Relaxed surfaces of Y4PdGa3 (Pmm2)

Miller indices refer to the conventional cell with roughly a = 3.9 Å, b = 4.3 Å, c = 11.1 Å. A slab's termination, or an adsorbate's site, needn't be the most stable one. Unless it was free, the lattice is the bulk crystal's, which may come from another functional.

A (001) slab (3 Ga, 1 Pd and 4 Y atoms), relaxed in RPBE with the first 4 atoms held:
8
Lattice="3.9828 0 0 0 4.36 0 0 0 24.1622" pbc="T T F"
Y 0 0 6.569
Ga 1.991 2.18 7.199
Ga 1.991 0 8.914
Y 0 2.18 9.726
Y 1.991 0 12.19
Ga 0 2.18 12.8
Pd 0 0 14.498
Y 1.991 2.18 15.213

A (001) slab with H added as an adsorbate (6 Ga, 1 H, 2 Pd and 8 Y atoms), relaxed in RPBE with the first 8 atoms held:
17
Lattice="3.9828 4.36 0 -3.9828 4.36 0 0 0 24.1622" pbc="T T F"
Y 0 0 6.569
Y 0 4.36 6.569
Ga -1.991 2.18 7.199
Ga 1.991 2.18 7.199
Ga -1.991 4.36 8.914
Ga 1.991 4.36 8.914
Y 0 2.18 9.726
Y 0 6.54 9.726
Y -1.992 4.339 12.171
Y 1.992 4.339 12.171
Ga 0 2.14 12.785
Ga 0 6.569 12.857
Pd 0 4.343 14.474
Pd 0 8.637 14.596
Y -2.04 6.466 15.204
Y 2.04 6.466 15.204
H 0 0.91 16.062

A (001) slab with H added as an adsorbate (6 Ga, 1 H, 2 Pd and 8 Y atoms), relaxed in RPBE with the first 8 atoms held:
17
Lattice="3.9828 4.36 0 -3.9828 4.36 0 0 0 24.1622" pbc="T T F"
Y -1.991 2.18 6.459
Y 1.991 2.18 6.459
Pd 0 0 7.173
Pd 0 4.36 7.173
Ga 0 2.18 8.869
Ga 0 6.54 8.869
Y -1.991 4.36 9.489
Y 1.991 4.36 9.489
Y 0 2.18 11.969
Y 0 6.54 11.969
Ga -1.991 4.36 12.711
Ga 1.991 4.36 12.764
Ga -1.991 2.332 14.43
Ga -1.991 6.388 14.43
Y 0.173 4.36 15.226
Y 3.81 4.36 15.226
H 1.991 4.36 16.416

A (001) slab with H added as an adsorbate (6 Ga, 1 H, 2 Pd and 8 Y atoms), relaxed in RPBE with the first 8 atoms held:
17
Lattice="3.9828 4.36 0 -3.9828 4.36 0 0 0 24.1622" pbc="T T F"
Y 0 0 6.569
Y 0 4.36 6.569
Ga -1.991 2.18 7.199
Ga 1.991 2.18 7.199
Ga -1.991 4.36 8.914
Ga 1.991 4.36 8.914
Y 0 2.18 9.726
Y 0 6.54 9.726
Y -1.997 4.358 12.151
Y 1.981 4.36 12.185
Ga -0.016 2.144 12.829
Ga -0.017 6.575 12.831
Pd 0.128 4.359 14.486
Pd 3.951 4.357 14.607
Y -1.956 2.282 15.205
Y -1.959 6.433 15.207
H -3.169 4.366 16.125

A (001) slab with OH added as an adsorbate (6 Ga, 1 H, 1 O, 2 Pd and 8 Y atoms), relaxed in RPBE with the first 8 atoms held:
18
Lattice="3.9828 4.36 0 -3.9828 4.36 0 0 0 24.1622" pbc="T T F"
Y -1.991 2.18 6.459
Y 1.991 2.18 6.459
Pd 0 0 7.173
Pd 0 4.36 7.173
Ga 0 2.18 8.869
Ga 0 6.54 8.869
Y -1.991 4.36 9.489
Y 1.991 4.36 9.489
Y 0.007 2.17 11.966
Y -0.008 6.53 11.966
Ga 1.991 4.364 12.7
Ga -1.992 4.344 12.771
Ga 1.991 2.36 14.398
Ga 1.99 6.358 14.416
Y -3.782 4.333 15.279
Y -0.202 4.33 15.279
O -1.992 4.487 16.734
H -1.991 5.385 17.118

A (001) slab with OH added as an adsorbate (6 Ga, 1 H, 1 O, 2 Pd and 8 Y atoms), relaxed in RPBE with the first 8 atoms held:
18
Lattice="3.9828 4.36 0 -3.9828 4.36 0 0 0 24.1622" pbc="T T F"
Y 0 0 6.569
Y 0 4.36 6.569
Ga -1.991 2.18 7.199
Ga 1.991 2.18 7.199
Ga -1.991 4.36 8.914
Ga 1.991 4.36 8.914
Y 0 2.18 9.726
Y 0 6.54 9.726
Y -1.988 4.357 12.164
Y 1.988 4.357 12.164
Ga 0 2.174 12.794
Ga 0 6.538 12.813
Pd 0 4.434 14.391
Pd 0 8.628 14.37
Y -1.824 2.177 15.3
Y 1.824 2.177 15.3
O 0 1.993 16.707
H 0 1.126 17.159

A (001) slab with OH added as an adsorbate (6 Ga, 1 H, 1 O, 2 Pd and 8 Y atoms), relaxed in RPBE with the first 8 atoms held:
18
Lattice="3.9828 4.36 0 -3.9828 4.36 0 0 0 24.1622" pbc="T T F"
Y -1.991 2.18 6.459
Y 1.991 2.18 6.459
Pd 0 0 7.173
Pd 0 4.36 7.173
Ga 0 2.18 8.869
Ga 0 6.54 8.869
Y -1.991 4.36 9.489
Y 1.991 4.36 9.489
Y 0 2.151 11.961
Y 0 6.569 11.96
Ga -1.965 4.36 12.764
Ga 1.965 4.36 12.764
Ga -1.992 2.181 14.438
Ga 1.992 2.181 14.438
Y 0 4.36 15.142
Y 0 0.002 15.462
O 0 0.014 17.492
H 0 0.008 18.454
